Relaxed structures from a DFT study of AlMe2Cl adsorbed on β-Si3N4(0001) with 6.0 NH2 and 6.0 NH per nm²

They can include metastable forms and reference structures, such as a clean host or a free molecule. Learned potentials proposed many of the starting structures, and made any amorphous part.

A slab (AlC2ClH51N69Si45), relaxed in r2SCAN+rVV10 with the first 60 atoms held:
169
Lattice="13.1581 0 0 -6.5791 11.3953 0 0 0 30" pbc="T T F"
H 10.907 0.976 5
H 6.859 1.361 5
H 1.971 1.461 5
H 4.328 4.775 5
H 0.28 5.159 5
H 8.55 5.26 5
H -2.251 8.573 5
H 6.859 8.957 5
H 1.971 9.058 5
H 4.546 1.866 5.36
H -0.657 2.727 5.36
H 9.268 3.005 5.359
H -2.033 5.664 5.36
H 5.922 6.525 5.36
H 2.689 6.803 5.359
H 4.546 9.463 5.36
H -0.657 10.323 5.36
H -3.89 10.602 5.359
N 8.772 0 6.197
Si 10.487 0.212 6.197
Si 7.731 1.379 6.197
Si 1.52 2.207 6.197
N -0.203 2.392 6.197
N 4.609 2.426 6.197
N 8.752 2.779 6.197
N 2.193 3.798 6.197
Si 3.908 4.011 6.197
Si 1.152 5.177 6.197
Si 8.099 6.006 6.197
N -1.97 6.225 6.197
N 6.376 6.191 6.197
N 2.173 6.577 6.197
N -4.386 7.597 6.197
Si -2.672 7.809 6.197
Si 7.731 8.975 6.197
Si 1.52 9.804 6.197
N -0.203 9.989 6.197
N 4.609 10.023 6.197
N -4.406 10.375 6.197
N 4.386 0 7.649
N 10.985 1.02 7.649
N 1.97 1.372 7.649
N 6.782 1.406 7.649
Si 5.059 1.591 7.649
Si -1.152 2.42 7.649
Si 9.251 3.586 7.649
N -2.193 3.799 7.649
N 4.406 4.818 7.649
N 0.203 5.205 7.649
N 8.549 5.171 7.649
Si -1.52 5.389 7.649
Si 5.427 6.218 7.649
Si 2.672 7.384 7.649
N 4.386 7.597 7.649
N -2.173 8.617 7.649
N 1.97 8.969 7.649
N 6.782 9.003 7.649
Si 5.059 9.188 7.649
Si -1.152 10.017 7.649
Si -3.908 11.183 7.649
N 8.771 0 9.129
Si 10.492 0.197 9.101
Si 7.736 1.388 9.102
Si 1.509 2.208 9.102
N -0.217 2.391 9.094
N 4.618 2.414 9.095
N 8.759 2.791 9.092
N 2.195 3.799 9.127
Si 3.915 3.999 9.102
Si 1.16 5.187 9.103
Si 8.085 6.009 9.094
N -1.969 6.211 9.1
N 6.36 6.186 9.1
N 2.181 6.591 9.097
N 8.77 7.597 9.121
Si -2.668 7.804 9.101
Si 7.738 8.99 9.103
Si 1.506 9.805 9.102
N -0.218 9.991 9.094
N 4.617 10.008 9.097
N -4.399 10.391 9.096
Si 9.253 3.597 10.546
N 8.541 5.175 10.55
N -2.183 8.615 10.548
N 4.387 0.005 10.65
N 10.986 1.001 10.554
N 1.95 1.377 10.556
N 6.796 1.429 10.558
Si 5.074 1.591 10.559
Si -1.162 2.401 10.551
N -2.189 3.792 10.643
N 4.408 4.801 10.557
N 0.218 5.206 10.56
Si -1.502 5.382 10.553
Si 5.417 6.201 10.566
Si 2.671 7.404 10.557
N 1.958 8.977 10.556
N 6.799 9.015 10.558
Si 5.082 9.183 10.561
Si -1.165 10.008 10.555
Si -3.912 11.2 10.56
N 4.392 7.594 10.657
N -0.159 2.411 11.936
N 4.563 2.459 11.941
N 8.769 2.724 11.944
N -2.003 6.262 11.93
N 2.167 6.534 11.94
N -0.152 10.017 11.931
N 4.577 10.052 11.942
N -4.412 10.335 11.945
Si 10.482 0.221 12.02
Si 7.721 1.359 12.022
Si 1.536 2.201 12.024
Si 3.889 4.028 12.022
Si 1.155 5.164 12.018
Si 8.121 6.052 11.98
N 6.428 6.2 11.957
Si -2.663 7.839 12.026
Si 7.723 8.971 12.03
Si 1.542 9.808 12.021
N -4.371 7.61 12.142
N 8.776 0.004 12.176
N 2.183 3.792 12.172
H 4.158 1.824 12.628
H 9.564 2.596 12.575
H 2.927 6.478 12.62
H 6.097 6.89 12.635
H 4.18 9.421 12.638
H -3.665 10.298 12.638
H -0.504 10.671 12.629
H -0.559 3.003 12.657
H -1.647 5.832 12.776
H 8.35 4.141 13.203
N 10.908 1.138 13.423
N 6.729 1.307 13.43
N 2.093 1.388 13.436
N 4.296 4.952 13.413
N 8.613 5.116 13.424
H 9.635 5.083 13.369
N -2.227 8.703 13.436
N 6.746 8.846 13.437
N 2.112 8.99 13.428
N 0.179 5.177 13.466
H 1.794 0.441 13.612
H 11.889 1.28 13.616
H 6.059 2.049 13.569
H 5.266 5.157 13.591
H 1.838 8.032 13.58
H -1.26 8.939 13.595
H 6.086 9.581 13.639
H -0.035 6.09 13.85
H 0.554 4.604 14.21
H 10.411 0.881 14.265
H 7.213 1.085 14.289
H 2.128 1.935 14.284
H 3.839 4.671 14.269
H -2.708 8.42 14.283
H 7.244 8.545 14.269
H 2.088 9.526 14.284
Al 8.342 5.321 15.385
H 6.048 4.093 15.553
H 10.696 4.257 15.629
H 5.802 5.847 15.607
H 9.449 3.021 15.722
Cl -4.25 7.392 15.837
C 6.474 5.038 15.907
C 9.695 4.046 16.026
H 6.44 5.003 17.002
H 9.785 4.038 17.116

A slab (AlC2ClH51N69Si45), relaxed in r2SCAN+rVV10 with the first 60 atoms held:
169
Lattice="13.1581 0 0 -6.5791 11.3953 0 0 0 30" pbc="T T F"
H 10.907 0.976 5
H 6.859 1.361 5
H 1.971 1.461 5
H 4.328 4.775 5
H 0.28 5.159 5
H 8.55 5.26 5
H -2.251 8.573 5
H 6.859 8.957 5
H 1.971 9.058 5
H 4.546 1.866 5.36
H -0.657 2.727 5.36
H 9.268 3.005 5.359
H -2.033 5.664 5.36
H 5.922 6.525 5.36
H 2.689 6.803 5.359
H 4.546 9.463 5.36
H -0.657 10.323 5.36
H -3.89 10.602 5.359
N 8.772 0 6.197
Si 10.487 0.212 6.197
Si 7.731 1.379 6.197
Si 1.52 2.207 6.197
N -0.203 2.392 6.197
N 4.609 2.426 6.197
N 8.752 2.779 6.197
N 2.193 3.798 6.197
Si 3.908 4.011 6.197
Si 1.152 5.177 6.197
Si 8.099 6.006 6.197
N -1.97 6.225 6.197
N 6.376 6.191 6.197
N 2.173 6.577 6.197
N -4.386 7.597 6.197
Si -2.672 7.809 6.197
Si 7.731 8.975 6.197
Si 1.52 9.804 6.197
N -0.203 9.989 6.197
N 4.609 10.023 6.197
N -4.406 10.375 6.197
N 4.386 0 7.649
N 10.985 1.02 7.649
N 1.97 1.372 7.649
N 6.782 1.406 7.649
Si 5.059 1.591 7.649
Si -1.152 2.42 7.649
Si 9.251 3.586 7.649
N -2.193 3.799 7.649
N 4.406 4.818 7.649
N 0.203 5.205 7.649
N 8.549 5.171 7.649
Si -1.52 5.389 7.649
Si 5.427 6.218 7.649
Si 2.672 7.384 7.649
N 4.386 7.597 7.649
N -2.173 8.617 7.649
N 1.97 8.969 7.649
N 6.782 9.003 7.649
Si 5.059 9.188 7.649
Si -1.152 10.017 7.649
Si -3.908 11.183 7.649
N 8.774 0 9.127
Si 10.494 0.201 9.102
Si 7.739 1.389 9.103
Si 1.506 2.211 9.094
N -0.219 2.388 9.1
N 4.61 2.413 9.1
N 8.759 2.793 9.097
N 2.191 3.798 9.121
Si 3.911 4.005 9.102
Si 1.159 5.191 9.103
Si 8.085 6.006 9.102
N -1.962 6.209 9.097
N 6.361 6.192 9.094
N 2.181 6.592 9.096
N -4.387 7.597 9.129
Si -2.666 7.794 9.101
Si 7.736 8.985 9.102
Si 1.509 9.805 9.102
N -0.217 9.987 9.094
N 4.618 10.011 9.095
N -4.4 10.388 9.093
N 1.962 1.377 10.55
N 4.396 4.816 10.548
Si -3.905 11.194 10.546
N 10.987 1.003 10.557
N 6.796 1.407 10.56
Si 5.077 1.583 10.553
Si -1.162 2.403 10.566
Si 9.249 3.605 10.557
N 0.22 5.217 10.558
N 8.537 5.178 10.556
Si -1.498 5.385 10.561
Si 5.414 6.21 10.555
Si 2.667 7.401 10.56
N 4.387 7.602 10.65
N -2.172 8.598 10.554
N 1.95 8.974 10.556
N 6.795 9.025 10.558
Si 5.074 9.188 10.559
Si -1.162 9.997 10.551
N -2.19 11.389 10.643
N -2.188 3.796 10.657
N 4.576 2.463 11.93
N 8.746 2.736 11.94
N 6.427 6.218 11.932
N -2.002 6.253 11.942
N 2.168 6.537 11.945
N -0.16 10.007 11.936
N 4.563 10.056 11.94
N -4.39 10.32 11.944
Si 10.467 0.23 12.022
Si 7.734 1.366 12.018
Si 1.542 2.253 11.979
N -0.151 2.401 11.957
Si 3.916 4.04 12.027
Si 1.144 5.173 12.03
Si 8.12 6.009 12.021
Si -2.676 7.817 12.021
Si 7.72 8.956 12.022
Si 1.536 9.798 12.024
N 2.208 3.811 12.142
N -4.383 7.601 12.176
N 2.182 11.389 12.172
H 9.506 2.68 12.62
H -0.482 3.091 12.635
H -2.399 5.623 12.638
H 2.914 6.5 12.638
H 6.075 6.874 12.629
H 4.159 9.421 12.628
H -3.595 10.192 12.575
H -0.56 10.597 12.658
H 4.933 2.032 12.776
H 1.773 0.342 13.202
N 10.873 1.154 13.413
N 2.034 1.317 13.425
H 3.056 1.288 13.369
N 4.353 4.903 13.437
N 0.168 5.048 13.437
N 8.689 5.192 13.429
N -2.251 8.735 13.423
N 6.727 8.901 13.428
N 2.092 8.985 13.436
N 6.759 1.383 13.467
H 11.844 1.359 13.592
H 8.417 4.233 13.58
H 5.319 5.139 13.596
H -0.493 5.782 13.639
H 1.792 8.038 13.612
H -1.27 8.874 13.618
H 6.058 9.644 13.57
H 6.546 2.297 13.848
H 7.136 0.813 14.212
H 10.415 0.873 14.269
H 3.872 4.62 14.284
H 0.666 4.747 14.269
H 8.665 5.728 14.284
H -2.75 8.479 14.264
H 7.207 8.671 14.287
H 2.127 9.533 14.284
Al 1.761 1.522 15.386
H 12.616 0.308 15.567
H 4.111 0.449 15.628
H -0.774 2.064 15.6
H -3.716 10.612 15.74
Cl 2.331 3.592 15.838
C -0.108 1.252 15.91
C 3.112 0.245 16.03
H -0.143 1.232 17.005
H 3.207 0.249 17.12

A slab (AlC2ClH51N69Si45), relaxed in r2SCAN+rVV10 with the first 60 atoms held:
169
Lattice="13.1581 0 0 -6.5791 11.3953 0 0 0 30" pbc="T T F"
H 10.907 0.976 5
H 6.859 1.361 5
H 1.971 1.461 5
H 4.328 4.775 5
H 0.28 5.159 5
H 8.55 5.26 5
H -2.251 8.573 5
H 6.859 8.957 5
H 1.971 9.058 5
H 4.546 1.866 5.36
H -0.657 2.727 5.36
H 9.268 3.005 5.359
H -2.033 5.664 5.36
H 5.922 6.525 5.36
H 2.689 6.803 5.359
H 4.546 9.463 5.36
H -0.657 10.323 5.36
H -3.89 10.602 5.359
N 8.772 0 6.197
Si 10.487 0.212 6.197
Si 7.731 1.379 6.197
Si 1.52 2.207 6.197
N -0.203 2.392 6.197
N 4.609 2.426 6.197
N 8.752 2.779 6.197
N 2.193 3.798 6.197
Si 3.908 4.011 6.197
Si 1.152 5.177 6.197
Si 8.099 6.006 6.197
N -1.97 6.225 6.197
N 6.376 6.191 6.197
N 2.173 6.577 6.197
N -4.386 7.597 6.197
Si -2.672 7.809 6.197
Si 7.731 8.975 6.197
Si 1.52 9.804 6.197
N -0.203 9.989 6.197
N 4.609 10.023 6.197
N -4.406 10.375 6.197
N 4.386 0 7.649
N 10.985 1.02 7.649
N 1.97 1.372 7.649
N 6.782 1.406 7.649
Si 5.059 1.591 7.649
Si -1.152 2.42 7.649
Si 9.251 3.586 7.649
N -2.193 3.799 7.649
N 4.406 4.818 7.649
N 0.203 5.205 7.649
N 8.549 5.171 7.649
Si -1.52 5.389 7.649
Si 5.427 6.218 7.649
Si 2.672 7.384 7.649
N 4.386 7.597 7.649
N -2.173 8.617 7.649
N 1.97 8.969 7.649
N 6.782 9.003 7.649
Si 5.059 9.188 7.649
Si -1.152 10.017 7.649
Si -3.908 11.183 7.649
N 8.774 0 9.128
Si 10.494 0.201 9.103
Si 7.739 1.389 9.104
Si 1.505 2.21 9.095
N -0.219 2.388 9.099
N 4.612 2.413 9.101
N 8.76 2.792 9.096
N 2.191 3.798 9.125
Si 3.911 4.004 9.103
Si 1.159 5.191 9.103
Si 8.085 6.006 9.102
N -1.96 6.209 9.097
N 6.361 6.19 9.094
N 2.18 6.592 9.095
N -4.386 7.597 9.128
Si -2.665 7.795 9.101
Si 7.737 8.985 9.101
Si 1.509 9.805 9.102
N -0.217 9.988 9.094
N 4.618 10.012 9.094
N -4.399 10.388 9.092
Si -3.904 11.193 10.546
N 10.988 1.002 10.56
N 1.959 1.376 10.55
N 6.798 1.408 10.561
Si 5.079 1.585 10.557
Si -1.164 2.403 10.563
Si 9.248 3.605 10.557
N 4.395 4.815 10.55
N 0.22 5.216 10.559
N 8.537 5.177 10.555
Si -1.498 5.385 10.561
Si 5.415 6.209 10.555
Si 2.67 7.402 10.557
N 4.388 7.602 10.646
N -2.17 8.598 10.554
N 1.951 8.974 10.556
N 6.795 9.023 10.555
Si 5.075 9.188 10.557
Si -1.16 9.999 10.552
N -2.189 11.39 10.647
N -2.189 3.796 10.655
N 4.574 2.468 11.931
N 8.745 2.735 11.94
N 6.427 6.221 11.93
N -2.002 6.253 11.943
N 2.176 6.534 11.941
N -0.157 10.008 11.936
N 4.565 10.055 11.939
N -4.39 10.314 11.939
Si 10.472 0.228 12.027
Si 7.732 1.366 12.022
Si 1.538 2.249 11.982
N -0.154 2.405 11.953
Si 3.913 4.043 12.031
Si 1.147 5.175 12.027
Si 8.12 6.007 12.021
Si -2.676 7.818 12.02
Si 7.719 8.95 12.018
Si 1.539 9.8 12.024
N 2.203 3.808 12.164
N -4.381 7.598 12.172
N 2.186 11.391 12.176
H 9.501 2.69 12.625
H -0.49 3.088 12.634
H -2.405 5.622 12.636
H 2.925 6.491 12.632
H 6.082 6.884 12.624
H 4.163 9.42 12.627
H -3.598 10.188 12.575
H -0.545 10.619 12.649
H 4.847 2.003 12.789
H 1.736 0.314 13.166
N 10.882 1.138 13.427
N 1.986 1.286 13.42
H 3.008 1.26 13.435
N 4.346 4.931 13.431
N 0.166 5.082 13.436
N 8.689 5.19 13.429
N -2.254 8.736 13.423
N 6.726 8.889 13.423
N 2.098 8.982 13.432
N 6.754 1.356 13.464
H 11.841 1.372 13.627
H 8.398 4.237 13.586
H 5.319 5.165 13.558
H -0.494 5.822 13.619
H 1.803 8.032 13.602
H -1.274 8.886 13.612
H 6.059 9.635 13.561
H 6.455 2.25 13.833
H 7.155 0.819 14.221
H 10.382 0.904 14.272
H 3.939 4.565 14.285
H 0.65 4.795 14.277
H 8.66 5.731 14.281
H -2.75 8.475 14.264
H 7.229 8.695 14.279
H 2.129 9.525 14.283
H -0.551 3.014 15.021
Al 1.606 1.508 15.358
H -3.789 10.611 15.575
C -0.122 2.347 15.773
Cl 3.298 2.811 15.875
H -5.525 10.431 15.852
H -0.879 1.589 16.002
C -4.664 11.083 16.038
H -0.005 2.943 16.684
H -4.491 11.073 17.118

A slab (AlC2ClH51N69Si45), relaxed in r2SCAN+rVV10 with the first 60 atoms held:
169
Lattice="13.1581 0 0 -6.5791 11.3953 0 0 0 30" pbc="T T F"
H 10.907 0.976 5
H 6.859 1.361 5
H 1.971 1.461 5
H 4.328 4.775 5
H 0.28 5.159 5
H 8.55 5.26 5
H -2.251 8.573 5
H 6.859 8.957 5
H 1.971 9.058 5
H 4.546 1.866 5.36
H -0.657 2.727 5.36
H 9.268 3.005 5.359
H -2.033 5.664 5.36
H 5.922 6.525 5.36
H 2.689 6.803 5.359
H 4.546 9.463 5.36
H -0.657 10.323 5.36
H -3.89 10.602 5.359
N 8.772 0 6.197
Si 10.487 0.212 6.197
Si 7.731 1.379 6.197
Si 1.52 2.207 6.197
N -0.203 2.392 6.197
N 4.609 2.426 6.197
N 8.752 2.779 6.197
N 2.193 3.798 6.197
Si 3.908 4.011 6.197
Si 1.152 5.177 6.197
Si 8.099 6.006 6.197
N -1.97 6.225 6.197
N 6.376 6.191 6.197
N 2.173 6.577 6.197
N -4.386 7.597 6.197
Si -2.672 7.809 6.197
Si 7.731 8.975 6.197
Si 1.52 9.804 6.197
N -0.203 9.989 6.197
N 4.609 10.023 6.197
N -4.406 10.375 6.197
N 4.386 0 7.649
N 10.985 1.02 7.649
N 1.97 1.372 7.649
N 6.782 1.406 7.649
Si 5.059 1.591 7.649
Si -1.152 2.42 7.649
Si 9.251 3.586 7.649
N -2.193 3.799 7.649
N 4.406 4.818 7.649
N 0.203 5.205 7.649
N 8.549 5.171 7.649
Si -1.52 5.389 7.649
Si 5.427 6.218 7.649
Si 2.672 7.384 7.649
N 4.386 7.597 7.649
N -2.173 8.617 7.649
N 1.97 8.969 7.649
N 6.782 9.003 7.649
Si 5.059 9.188 7.649
Si -1.152 10.017 7.649
Si -3.908 11.183 7.649
Si 10.491 0.2 9.105
Si 7.737 1.388 9.102
Si 1.512 2.207 9.103
N -0.217 2.396 9.102
N 4.619 2.412 9.095
N 8.759 2.79 9.093
N 2.193 3.8 9.126
Si 3.916 3.997 9.102
Si 1.161 5.188 9.094
Si 8.083 6.008 9.101
N -1.963 6.212 9.091
N 6.358 6.19 9.096
N 2.178 6.593 9.099
N -4.386 7.598 9.128
Si -2.667 7.8 9.101
Si 7.737 8.988 9.103
Si 1.506 9.804 9.104
N -0.218 9.987 9.094
N 4.617 10.009 9.097
N -4.399 10.389 9.094
N 2.192 11.394 9.129
N 0.211 5.213 10.548
Si -1.514 5.382 10.545
N 10.979 1.004 10.563
N 1.972 1.384 10.552
N 6.796 1.42 10.556
Si 5.076 1.585 10.558
Si -1.167 2.405 10.558
Si 9.239 3.602 10.553
N 10.959 3.797 10.648
N 4.407 4.798 10.557
N 8.532 5.177 10.553
Si 5.413 6.202 10.559
Si 2.663 7.403 10.563
N -2.163 8.598 10.554
N 1.951 8.975 10.561
N 6.794 9.012 10.555
Si 5.076 9.181 10.558
Si -1.16 10.005 10.556
Si -3.909 11.199 10.555
N -2.19 11.392 10.646
N 4.382 7.594 10.655
N -0.149 2.403 11.932
N 4.57 2.448 11.941
N 8.746 2.728 11.937
N -2.033 6.245 11.935
N 6.419 6.208 11.939
N -0.155 10.015 11.938
N 4.573 10.05 11.941
N -4.404 10.317 11.932
Si 10.476 0.218 12.027
Si 7.718 1.364 12.024
Si 1.546 2.188 12.033
Si 3.91 4.018 12.027
Si 1.178 5.141 11.979
Si 8.111 6.007 12.018
N 2.16 6.527 11.954
Si -2.688 7.834 12.017
Si 7.721 8.958 12.022
Si 1.539 9.809 12.028
N 8.771 0.006 12.178
N 2.197 3.787 12.169
N 8.77 7.594 12.172
H 4.162 1.821 12.635
H 9.476 2.748 12.644
H -2.532 5.622 12.576
H 2.927 6.468 12.626
H 6.074 6.871 12.632
H 4.166 9.418 12.63
H -3.657 10.28 12.624
H -0.502 10.684 12.625
H -0.677 2.431 12.795
H -0.572 5.973 13.175
N 6.728 1.29 13.432
N 2.095 1.37 13.436
H -0.464 4.386 13.383
N 4.326 4.926 13.421
N 0.11 5.233 13.408
N 8.693 5.182 13.421
N -2.241 8.724 13.422
N 6.729 8.876 13.431
N 2.11 8.99 13.433
H 1.811 0.408 13.55
N 10.944 1.075 13.463
H -1.261 8.937 13.545
H 6.057 2.024 13.6
H 8.341 4.253 13.602
H 5.295 5.132 13.608
H 1.814 8.043 13.609
H 6.057 9.611 13.59
H 11.876 0.939 13.833
H 10.284 0.998 14.225
H 7.187 1 14.283
H 1.943 1.894 14.291
H 3.809 4.722 14.264
H 8.698 5.738 14.266
H -2.638 8.371 14.282
H 7.217 8.633 14.281
H 2.122 9.534 14.284
H 2.752 6.618 15.084
Al 0.464 5.327 15.359
H -2.04 5.957 15.524
Cl 0.282 3.17 15.767
H -1.033 7.374 15.846
C 2.227 6.047 15.854
C -1.119 6.294 16.014
H 2.912 5.264 16.193
H 2.097 6.723 16.706
H -1.264 6.155 17.09

A slab (H45N69Si45), relaxed in r2SCAN+rVV10 with the first 60 atoms held:
159
Lattice="13.1581 0 0 -6.5791 11.3953 0 0 0 26" pbc="T T F"
H 10.907 0.976 5
H 6.859 1.361 5
H 1.971 1.461 5
H 4.328 4.775 5
H 0.28 5.159 5
H 8.55 5.26 5
H -2.251 8.573 5
H 6.859 8.957 5
H 1.971 9.058 5
H 4.546 1.866 5.36
H -0.657 2.727 5.36
H 9.268 3.005 5.359
H -2.033 5.664 5.36
H 5.922 6.525 5.36
H 2.689 6.803 5.359
H 4.546 9.463 5.36
H -0.657 10.323 5.36
H -3.89 10.602 5.359
N 8.772 0 6.197
Si 10.487 0.212 6.197
Si 7.731 1.379 6.197
Si 1.52 2.207 6.197
N -0.203 2.392 6.197
N 4.609 2.426 6.197
N 8.752 2.779 6.197
N 2.193 3.798 6.197
Si 3.908 4.011 6.197
Si 1.152 5.177 6.197
Si 8.099 6.006 6.197
N -1.97 6.225 6.197
N 6.376 6.191 6.197
N 2.173 6.577 6.197
N -4.386 7.597 6.197
Si -2.672 7.809 6.197
Si 7.731 8.975 6.197
Si 1.52 9.804 6.197
N -0.203 9.989 6.197
N 4.609 10.023 6.197
N -4.406 10.375 6.197
N 4.386 0 7.649
N 10.985 1.02 7.649
N 1.97 1.372 7.649
N 6.782 1.406 7.649
Si 5.059 1.591 7.649
Si -1.152 2.42 7.649
Si 9.251 3.586 7.649
N -2.193 3.799 7.649
N 4.406 4.818 7.649
N 0.203 5.205 7.649
N 8.549 5.171 7.649
Si -1.52 5.389 7.649
Si 5.427 6.218 7.649
Si 2.672 7.384 7.649
N 4.386 7.597 7.649
N -2.173 8.617 7.649
N 1.97 8.969 7.649
N 6.782 9.003 7.649
Si 5.059 9.188 7.649
Si -1.152 10.017 7.649
Si -3.908 11.183 7.649
N 8.772 0 9.131
Si 10.493 0.2 9.102
Si 7.738 1.39 9.102
Si 1.506 2.208 9.102
N -0.219 2.392 9.095
N 4.617 2.413 9.095
N 8.76 2.792 9.095
N 2.193 3.798 9.131
Si 3.914 3.999 9.102
Si 1.159 5.189 9.102
Si 8.085 6.006 9.102
N -1.962 6.212 9.095
N 6.36 6.19 9.095
N 2.181 6.591 9.095
N -4.386 7.597 9.131
Si -2.665 7.797 9.102
Si 7.738 8.987 9.102
Si 1.506 9.805 9.102
N -0.219 9.989 9.095
N 4.617 10.01 9.095
N -4.399 10.389 9.095
N 4.386 0 10.649
N 10.99 1.003 10.556
N 1.952 1.376 10.556
N 6.795 1.42 10.556
Si 5.075 1.587 10.556
Si -1.163 2.408 10.556
Si 9.246 3.602 10.556
N -2.193 3.798 10.649
N 4.411 4.801 10.556
N 0.216 5.218 10.556
N 8.531 5.175 10.556
Si -1.504 5.385 10.556
Si 5.416 6.207 10.556
Si 2.667 7.4 10.556
N 4.386 7.597 10.649
N -2.168 8.599 10.557
N 1.952 8.973 10.556
N 6.795 9.016 10.556
Si 5.075 9.184 10.556
Si -1.163 10.005 10.557
Si -3.912 11.198 10.556
N -0.157 2.419 11.938
N 4.562 2.453 11.938
N 8.754 2.725 11.938
N 6.421 6.218 11.938
N -2.017 6.251 11.939
N 2.174 6.523 11.938
N -0.157 10.017 11.938
N 4.562 10.049 11.938
N -4.405 10.321 11.938
Si 10.477 0.227 12.019
Si 7.724 1.363 12.019
Si 1.538 2.209 12.019
Si 3.897 4.026 12.019
Si 1.144 5.161 12.019
Si 8.116 6.007 12.019
Si -2.682 7.823 12.019
Si 7.723 8.959 12.019
Si 1.537 9.806 12.019
N 8.772 0 12.184
N 2.193 3.798 12.183
N -4.386 7.596 12.183
H 4.145 1.82 12.62
H 9.511 2.68 12.62
H -0.497 3.097 12.62
H -2.433 5.617 12.621
H 2.93 6.479 12.62
H 6.082 6.896 12.62
H 4.145 9.417 12.62
H -3.648 10.276 12.62
H -0.497 10.694 12.62
N 10.917 1.129 13.427
N 6.722 1.294 13.427
N 2.099 1.377 13.427
N 4.337 4.928 13.427
N 0.143 5.091 13.427
N 8.676 5.174 13.427
N -2.242 8.726 13.427
N 6.722 8.889 13.427
N 2.099 8.974 13.427
H 1.788 0.425 13.559
H 11.897 1.333 13.56
H 6.054 2.04 13.559
H 8.362 4.223 13.561
H 5.317 5.134 13.559
H -0.522 5.839 13.563
H 1.787 8.023 13.56
H -1.262 8.931 13.56
H 6.055 9.635 13.56
H 10.486 0.804 14.282
H 7.218 1.084 14.282
H 2.036 1.911 14.282
H 3.908 4.604 14.282
H 0.641 4.879 14.281
H 8.61 5.71 14.281
H -2.673 8.404 14.282
H 7.217 8.677 14.282
H 2.034 9.508 14.282

The free adsorbate (AlC2ClH6), relaxed in r2SCAN+rVV10:
10
AlC2ClH6
Al 0.192 0.548 -0.046
C -1.723 0.318 0.137
H -2.275 1.019 -0.492
H -2.03 0.522 1.168
H -2.055 -0.694 -0.103
C 1.528 -0.853 -0.129
H 1.097 -1.853 -0.206
H 2.159 -0.834 0.765
H 2.201 -0.707 -0.978
Cl 0.904 2.535 -0.115
